Relaxed structures: P63/mmc WSe2(0001) on I-42d CdSnP2(101)

8 cells of WSe2(0001) on 2 of CdSnP2(101), with [1-100] along [010]; the film is strained by +3.5% and −1.6% in the plane and +0.0% along its normal. The learned potential PET-MAD placed the film on the substrate, for up to three pairs of terminations. DFT then relaxed up to 6 Å on each side of the interface, with the rest of the substrate held and the rest of the film rigid, and the same atoms of each slab alone.

The interface (20 Cd, 40 P, 64 Se, 20 Sn and 32 W atoms), relaxed in r2SCAN+rVV10:
176
Lattice="5.9115 0 0 0 12.987 0 0 0 64" pbc="T T F"
P 2.355 7.151 6.602
Cd 2.759 9.719 7.371
P 1.536 12.006 7.412
Cd 5.034 3.222 7.515
P 3.956 5.86 7.532
Sn 3.137 1.017 8.041
Sn 0.231 7.298 8.209
P 1.375 2.85 8.821
P 4.79 9.378 8.84
Sn 0.167 11.456 9.472
Sn 2.785 4.839 9.623
P 4.396 0.248 10.148
P 1.484 6.83 10.319
Cd 3.107 8.804 10.79
Cd 5.879 2.18 10.888
P 4.369 4.184 11.492
P 1.477 10.684 11.514
Cd 0 6.143 12.18
Cd 2.956 12.637 12.18
P 1.478 1.631 12.88
P 4.434 8.124 12.88
Sn 2.956 3.569 13.496
Sn 0 10.063 13.496
P 1.524 5.529 14.154
P 4.48 12.022 14.154
Sn 0 0.995 14.812
Sn 2.956 7.489 14.812
P 4.434 2.934 15.429
P 1.478 9.427 15.429
Cd 0 4.915 16.128
Cd 2.956 11.408 16.128
P 1.431 0.381 16.786
P 4.387 6.874 16.786
Cd 2.956 2.341 17.444
Cd 0 8.834 17.444
P 1.478 4.321 18.143
P 4.434 10.815 18.143
Sn 2.956 6.26 18.76
Sn 0 12.753 18.76
P 4.48 1.726 19.418
P 1.524 8.22 19.418
Sn 0 3.686 20.076
Sn 2.956 10.179 20.076
P 4.434 5.625 20.692
P 1.478 12.118 20.692
Cd 2.956 1.112 21.392
Cd 0 7.605 21.392
P 1.431 3.072 22.049
P 4.387 9.565 22.049
Cd 2.956 5.031 22.707
Cd 0 11.525 22.707
P 4.434 0.519 23.407
P 1.478 7.012 23.407
Sn 0 2.457 24.023
Sn 2.956 8.951 24.023
P 4.48 4.417 24.681
P 1.524 10.911 24.681
Sn 0 6.377 25.339
Sn 2.956 12.87 25.339
P 1.478 1.822 25.956
P 4.434 8.315 25.956
Cd 2.956 3.803 26.655
Cd 0 10.296 26.655
P 4.484 12.295 27.289
P 1.414 5.75 27.392
Cd 3.071 7.645 28.024
Cd 0.162 1.191 28.073
P 4.416 3.149 28.524
P 1.58 9.672 28.513
Sn 3.159 11.463 29.241
Sn 5.827 5.05 29.328
P 1.767 0.426 30.003
P 4.566 7.157 30.106
Sn 3.063 2.546 30.541
Sn 0.395 8.964 30.618
P 4.548 10.74 31.281
P 0.949 3.926 31.388
Cd 5.701 0.09 31.59
Cd 2.94 8.51 31.747
P 5.191 2.597 32.081
Se 0.771 0.101 34.634
Se 3.718 1.702 34.648
Se 3.734 4.931 34.583
Se 0.777 6.564 34.558
Se 3.721 8.21 34.574
Se 0.768 9.86 34.578
Se 3.714 11.491 34.622
Se 0.796 3.312 34.656
W 5.686 4.963 36.247
W 2.724 6.57 36.224
W 5.703 8.207 36.213
W 2.719 9.842 36.238
W 2.719 0.088 36.312
W 5.674 1.713 36.297
W 2.742 3.341 36.295
W 5.671 11.451 36.266
Se 0.756 0.076 37.943
Se 0.773 3.355 37.936
Se 3.742 4.986 37.912
Se 0.782 6.595 37.882
Se 3.74 8.202 37.859
Se 0.774 9.814 37.893
Se 3.725 11.43 37.93
Se 3.727 1.717 37.959
Se 4.824 0.099 41.234
Se 1.869 1.722 41.234
Se 4.824 3.345 41.234
Se 1.869 4.969 41.234
Se 4.824 6.592 41.234
Se 1.869 8.216 41.234
Se 4.824 9.839 41.234
Se 1.869 11.462 41.234
W 2.87 0.099 42.891
W 5.826 1.723 42.891
W 2.87 3.346 42.891
W 5.826 4.97 42.891
W 2.87 6.593 42.891
W 5.826 8.216 42.891
W 2.87 9.84 42.891
W 5.826 11.463 42.891
Se 4.825 0.1 44.547
Se 1.869 1.723 44.547
Se 4.825 3.346 44.547
Se 1.869 4.97 44.547
Se 4.825 6.593 44.547
Se 1.869 8.217 44.547
Se 4.825 9.84 44.547
Se 1.869 11.463 44.547
Se 2.873 0.099 47.773
Se 5.828 1.722 47.773
Se 2.873 3.346 47.773
Se 5.828 4.969 47.773
Se 2.873 6.592 47.773
Se 5.828 8.216 47.773
Se 2.873 9.839 47.773
Se 5.828 11.463 47.773
W 4.827 0.098 49.429
W 1.871 1.722 49.429
W 4.827 3.345 49.429
W 1.871 4.968 49.429
W 4.827 6.592 49.429
W 1.871 8.215 49.429
W 4.827 9.838 49.429
W 1.871 11.462 49.429
Se 2.872 0.098 51.086
Se 5.828 1.722 51.086
Se 2.872 3.345 51.086
Se 5.828 4.968 51.086
Se 2.872 6.592 51.086
Se 5.828 8.215 51.086
Se 2.872 9.838 51.086
Se 5.828 11.462 51.086
Se 4.792 0.089 54.413
Se 1.837 1.713 54.413
Se 4.792 3.336 54.413
Se 1.837 4.959 54.413
Se 4.792 6.583 54.413
Se 1.837 8.206 54.413
Se 4.792 9.829 54.413
Se 1.837 11.453 54.413
W 2.838 0.09 56.063
W 5.794 1.714 56.063
W 2.838 3.337 56.063
W 5.794 4.961 56.063
W 2.838 6.584 56.063
W 5.794 8.207 56.063
W 2.838 9.831 56.063
W 5.794 11.454 56.063
Se 4.796 0.091 57.716
Se 1.84 1.714 57.716
Se 4.796 3.337 57.716
Se 1.84 4.961 57.716
Se 4.796 6.584 57.716
Se 1.84 8.208 57.716
Se 4.796 9.831 57.716
Se 1.84 11.454 57.716

The strained slab of P63/mmc WSe2(0001) alone (64 Se and 32 W atoms), relaxed in r2SCAN+rVV10:
96
Lattice="5.9115 0 0 0 12.987 0 0 0 36" pbc="T T F"
Se 0.856 0.148 6.463
Se 3.812 1.772 6.463
Se 0.856 3.396 6.463
Se 3.812 5.019 6.463
Se 0.855 6.643 6.463
Se 3.811 8.266 6.463
Se 0.855 9.889 6.463
Se 3.812 11.512 6.463
W 2.809 0.148 8.116
W 5.765 1.772 8.116
W 2.81 3.396 8.116
W 5.765 5.019 8.116
W 2.809 6.643 8.116
W 5.765 8.266 8.116
W 2.809 9.889 8.116
W 5.765 11.512 8.116
Se 0.856 0.148 9.768
Se 3.811 1.772 9.768
Se 0.856 3.396 9.768
Se 3.811 5.02 9.768
Se 0.855 6.643 9.768
Se 3.811 8.266 9.768
Se 0.855 9.889 9.768
Se 3.811 11.512 9.768
Se 4.833 0.151 13.018
Se 1.877 1.774 13.018
Se 4.833 3.398 13.018
Se 1.877 5.021 13.018
Se 4.833 6.644 13.018
Se 1.877 8.268 13.018
Se 4.833 9.891 13.018
Se 1.877 11.514 13.018
W 2.878 0.152 14.674
W 5.834 1.775 14.674
W 2.878 3.398 14.674
W 5.834 5.022 14.674
W 2.878 6.645 14.674
W 5.834 8.269 14.674
W 2.878 9.892 14.674
W 5.834 11.515 14.674
Se 4.833 0.152 16.331
Se 1.877 1.775 16.331
Se 4.833 3.399 16.331
Se 1.877 5.022 16.331
Se 4.833 6.646 16.331
Se 1.877 8.269 16.331
Se 4.833 9.892 16.331
Se 1.877 11.516 16.331
Se 2.881 0.151 19.557
Se 5.837 1.775 19.557
Se 2.881 3.398 19.557
Se 5.837 5.021 19.557
Se 2.881 6.645 19.557
Se 5.837 8.268 19.557
Se 2.881 9.892 19.557
Se 5.837 11.515 19.557
W 4.835 0.15 21.213
W 1.88 1.774 21.213
W 4.835 3.397 21.213
W 1.88 5.021 21.213
W 4.835 6.644 21.213
W 1.88 8.267 21.213
W 4.835 9.891 21.213
W 1.88 11.514 21.213
Se 2.88 0.15 22.869
Se 5.836 1.774 22.869
Se 2.88 3.397 22.869
Se 5.836 5.021 22.869
Se 2.88 6.644 22.869
Se 5.836 8.267 22.869
Se 2.88 9.891 22.869
Se 5.836 11.514 22.869
Se 4.801 0.142 26.197
Se 1.845 1.765 26.197
Se 4.801 3.388 26.197
Se 1.845 5.012 26.197
Se 4.801 6.635 26.197
Se 1.845 8.258 26.197
Se 4.801 9.882 26.197
Se 1.845 11.505 26.197
W 2.847 0.143 27.846
W 5.803 1.766 27.846
W 2.847 3.39 27.846
W 5.803 5.013 27.846
W 2.847 6.636 27.846
W 5.803 8.26 27.846
W 2.847 9.883 27.846
W 5.803 11.506 27.846
Se 4.804 0.143 29.5
Se 1.849 1.766 29.5
Se 4.804 3.39 29.5
Se 1.849 5.013 29.5
Se 4.804 6.637 29.5
Se 1.849 8.26 29.5
Se 4.804 9.883 29.5
Se 1.849 11.507 29.5

The interface (20 Cd, 40 P, 64 Se, 20 Sn and 32 W atoms), relaxed in r2SCAN+rVV10:
176
Lattice="5.9115 0 0 0 12.987 0 0 0 67.2" pbc="T T F"
P 1.097 8.113 7.524
Cd 2.901 6.565 7.979
Cd 2.492 9.853 8.766
P 1.277 12.086 8.954
P 4.625 5.204 9.06
Sn 0.013 7.31 9.647
Sn 2.622 0.808 10.142
P 1.445 2.951 10.068
P 4.441 9.287 10.317
Sn 5.848 11.264 10.945
Sn 2.991 4.752 10.963
P 1.492 6.703 11.613
P 4.498 0.296 11.65
Cd 0.086 2.338 12.225
Cd 2.928 8.699 12.316
P 1.413 10.689 12.927
P 4.399 4.187 12.963
Cd 0 6.143 13.603
Cd 2.956 12.637 13.603
P 1.478 1.631 14.303
P 4.434 8.124 14.303
Sn 2.956 3.569 14.919
Sn 0 10.063 14.919
P 1.524 5.529 15.577
P 4.48 12.022 15.577
Sn 0 0.995 16.235
Sn 2.956 7.489 16.235
P 4.434 2.934 16.852
P 1.478 9.427 16.852
Cd 0 4.915 17.551
Cd 2.956 11.408 17.551
P 1.431 0.381 18.209
P 4.387 6.874 18.209
Cd 2.956 2.341 18.867
Cd 0 8.834 18.867
P 1.478 4.321 19.566
P 4.434 10.815 19.566
Sn 2.956 6.26 20.183
Sn 0 12.753 20.183
P 4.48 1.726 20.841
P 1.524 8.22 20.841
Sn 0 3.686 21.499
Sn 2.956 10.179 21.499
P 4.434 5.625 22.116
P 1.478 12.118 22.116
Cd 2.956 1.112 22.815
Cd 0 7.605 22.815
P 1.431 3.072 23.473
P 4.387 9.565 23.473
Cd 2.956 5.031 24.131
Cd 0 11.525 24.131
P 4.434 0.519 24.83
P 1.478 7.012 24.83
Sn 0 2.457 25.447
Sn 2.956 8.951 25.447
P 4.48 4.417 26.105
P 1.524 10.911 26.105
Sn 0 6.377 26.762
Sn 2.956 12.87 26.762
P 1.478 1.822 27.379
P 4.434 8.315 27.379
Cd 2.956 3.803 28.078
Cd 0 10.296 28.078
P 1.447 5.775 28.72
P 4.364 12.231 28.754
Cd 5.882 1.222 29.355
Cd 3.051 7.622 29.469
P 4.472 3.24 30.03
P 1.538 9.651 30.052
Sn 0.027 5.199 30.71
Sn 2.913 11.658 30.748
P 1.485 0.638 31.338
P 4.389 6.988 31.636
Sn 5.564 9.133 31.553
Sn 2.933 2.651 31.942
P 1.69 4.774 32.582
P 4.231 10.84 32.761
Cd 5.492 0.062 32.897
Cd 5.859 3.507 33.76
P 4.087 1.855 33.991
Se 2.86 0.056 36.591
Se 5.852 1.675 36.627
Se 2.856 3.312 36.6
Se 5.819 4.917 36.586
Se 2.852 6.545 36.563
Se 5.811 8.177 36.555
Se 2.852 9.806 36.562
Se 5.82 11.433 36.57
W 4.812 0.05 38.245
W 4.811 3.305 38.247
W 1.863 4.934 38.25
W 4.804 6.558 38.218
W 1.856 8.176 38.214
W 4.811 9.799 38.213
W 1.858 11.42 38.239
W 1.885 1.681 38.266
Se 2.868 0.044 39.91
Se 5.821 1.678 39.904
Se 2.868 3.317 39.916
Se 5.809 4.941 39.886
Se 2.862 6.567 39.883
Se 5.813 8.178 39.867
Se 2.863 9.79 39.876
Se 5.813 11.409 39.886
Se 4.814 0.058 43.12
Se 1.858 1.682 43.12
Se 4.814 3.305 43.12
Se 1.858 4.928 43.12
Se 4.814 6.552 43.12
Se 1.858 8.175 43.12
Se 4.814 9.798 43.12
Se 1.858 11.422 43.12
W 2.86 0.059 44.776
W 5.815 1.682 44.776
W 2.86 3.306 44.776
W 5.815 4.929 44.776
W 2.86 6.553 44.776
W 5.815 8.176 44.776
W 2.86 9.799 44.776
W 5.815 11.423 44.776
Se 4.814 0.059 46.433
Se 1.859 1.683 46.433
Se 4.814 3.306 46.433
Se 1.859 4.929 46.433
Se 4.814 6.553 46.433
Se 1.859 8.176 46.433
Se 4.814 9.8 46.433
Se 1.859 11.423 46.433
Se 2.862 0.059 49.659
Se 5.818 1.682 49.659
Se 2.862 3.305 49.659
Se 5.818 4.929 49.659
Se 2.862 6.552 49.659
Se 5.818 8.175 49.659
Se 2.862 9.799 49.659
Se 5.818 11.422 49.659
W 4.817 0.058 51.315
W 1.861 1.681 51.315
W 4.817 3.304 51.315
W 1.861 4.928 51.315
W 4.817 6.551 51.315
W 1.861 8.175 51.315
W 4.817 9.798 51.315
W 1.861 11.421 51.315
Se 2.862 0.058 52.971
Se 5.818 1.681 52.971
Se 2.862 3.304 52.971
Se 5.818 4.928 52.971
Se 2.862 6.551 52.971
Se 5.818 8.175 52.971
Se 2.862 9.798 52.971
Se 5.818 11.421 52.971
Se 4.782 0.049 56.298
Se 1.826 1.672 56.298
Se 4.782 3.296 56.298
Se 1.826 4.919 56.298
Se 4.782 6.542 56.298
Se 1.826 8.166 56.298
Se 4.782 9.789 56.298
Se 1.826 11.412 56.298
W 2.828 0.05 57.948
W 5.784 1.673 57.948
W 2.828 3.297 57.948
W 5.784 4.92 57.948
W 2.828 6.544 57.948
W 5.784 8.167 57.948
W 2.828 9.79 57.948
W 5.784 11.414 57.948
Se 4.786 0.05 59.602
Se 1.83 1.674 59.602
Se 4.786 3.297 59.602
Se 1.83 4.92 59.602
Se 4.786 6.544 59.602
Se 1.83 8.167 59.602
Se 4.786 9.791 59.602
Se 1.83 11.414 59.602
